Relaxed structures: F-43m ZnSe(110) on P-43m Cu3NbSe4(110)

2 cells of ZnSe(110) on 1 of Cu3NbSe4(110), with [001] along [001]; the film is strained by −0.4% and −0.4% in the plane and +0.4% along its normal. The learned potential PET-MAD placed the film on the substrate, for up to three pairs of terminations. DFT then relaxed up to 6 Å on each side of the interface, with the rest of the substrate held and the rest of the film rigid, and the same atoms of each slab alone.

The interface (18 Cu, 6 Nb, 44 Se and 20 Zn atoms), relaxed in r2SCAN+rVV10:
88
Lattice="5.6223 0 0 0 7.9511 0 0 0 57.6" pbc="T T F"
Se 4.296 0.237 6.778
Cu 3.053 2.118 7.272
Se 1.396 5.998 8.749
Nb 2.812 7.944 8.748
Cu 0.006 0.035 8.796
Se 1.383 2.058 8.887
Cu 2.759 5.951 10.744
Cu 2.852 1.959 10.807
Se 4.225 3.978 10.763
Se 4.208 7.911 10.762
Se 1.397 1.975 12.759
Cu 0 3.976 12.759
Nb 2.811 3.976 12.759
Se 1.397 5.976 12.759
Se 4.226 0 14.735
Cu 2.811 1.988 14.747
Cu 2.811 5.963 14.747
Se 4.226 3.976 14.76
Cu 0 0 16.735
Nb 2.811 0 16.735
Se 1.397 2 16.735
Se 1.397 5.951 16.735
Se 4.226 0 18.735
Cu 2.811 1.988 18.723
Se 4.226 3.976 18.71
Cu 2.811 5.963 18.723
Se 1.397 1.975 20.71
Cu 0 3.976 20.71
Nb 2.811 3.976 20.71
Se 1.397 5.976 20.71
Se 4.226 0 22.686
Cu 2.811 1.988 22.698
Se 4.226 3.976 22.711
Cu 2.811 5.963 22.698
Cu 0 0 24.686
Nb 2.811 0 24.686
Se 1.397 2 24.686
Se 1.397 5.951 24.686
Se 4.242 3.965 26.646
Se 4.227 0.004 26.684
Cu 2.799 1.998 26.665
Cu 2.844 5.943 26.659
Se 1.426 2.012 28.646
Cu 0.035 3.992 28.623
Se 1.413 5.977 28.628
Nb 2.846 3.957 28.664
Se 4.259 4.087 30.668
Cu 2.51 5.679 30.708
Se 1.494 2.139 32.469
Se 1.342 6.134 32.658
Zn 0.068 4.036 32.783
Zn 0.254 0.269 33.113
Zn 2.667 2.172 34.576
Zn 2.751 6.075 34.639
Se 4.104 0.164 34.693
Se 4.158 4.105 34.664
Se 1.338 2.133 36.65
Zn 5.543 0.15 36.68
Zn 5.547 4.116 36.673
Se 1.335 6.11 36.653
Se 4.136 0.145 38.663
Zn 2.722 2.133 38.664
Se 4.136 4.121 38.663
Zn 2.722 6.109 38.664
Zn 5.533 0.145 40.666
Se 1.325 2.133 40.666
Zn 5.533 4.121 40.666
Se 1.325 6.109 40.666
Se 4.136 0.145 42.669
Zn 2.722 2.133 42.669
Se 4.136 4.121 42.669
Zn 2.722 6.109 42.669
Zn 5.533 0.145 44.672
Se 1.325 2.133 44.671
Zn 5.533 4.121 44.672
Se 1.325 6.109 44.671
Zn 2.734 2.139 46.647
Zn 2.734 6.115 46.647
Se 4.152 0.151 46.69
Se 4.152 4.126 46.69
Se 1.318 2.142 48.647
Se 1.318 6.118 48.647
Zn 5.519 0.155 48.754
Zn 5.519 4.13 48.754
Zn 3.134 2.143 50.195
Zn 3.134 6.118 50.195
Se 4.261 0.154 50.831
Se 4.261 4.13 50.831

The strained slab of F-43m ZnSe(110) alone (20 Se and 20 Zn atoms), relaxed in r2SCAN+rVV10:
40
Lattice="5.6223 0 0 0 7.9511 0 0 0 32" pbc="T T F"
Se 1.453 2.133 6.836
Se 1.453 6.11 6.835
Zn 0.327 0.146 7.473
Zn 0.328 4.122 7.473
Zn 2.713 2.133 8.913
Zn 2.713 6.108 8.912
Se 4.133 0.145 9.021
Se 4.134 4.122 9.021
Zn 5.551 0.143 11.021
Se 1.347 2.129 10.978
Zn 5.551 4.118 11.021
Se 1.347 6.105 10.978
Se 4.14 0.137 12.997
Zn 2.725 2.125 12.998
Se 4.14 4.112 12.997
Zn 2.725 6.1 12.998
Zn 5.536 0.137 15
Se 1.329 2.125 15
Zn 5.536 4.113 15
Se 1.329 6.1 15
Se 4.14 0.137 17.003
Zn 2.725 2.125 17.003
Se 4.14 4.112 17.003
Zn 2.725 6.1 17.003
Zn 5.536 0.137 19.006
Se 1.329 2.125 19.005
Zn 5.536 4.113 19.006
Se 1.329 6.1 19.005
Se 4.156 0.142 21.024
Zn 2.738 2.131 20.981
Se 4.156 4.118 21.024
Zn 2.738 6.106 20.981
Se 1.321 2.134 22.981
Se 1.321 6.109 22.981
Zn 5.523 0.147 23.088
Zn 5.523 4.122 23.088
Zn 3.138 2.134 24.529
Zn 3.138 6.11 24.529
Se 4.264 0.146 25.165
Se 4.264 4.122 25.165
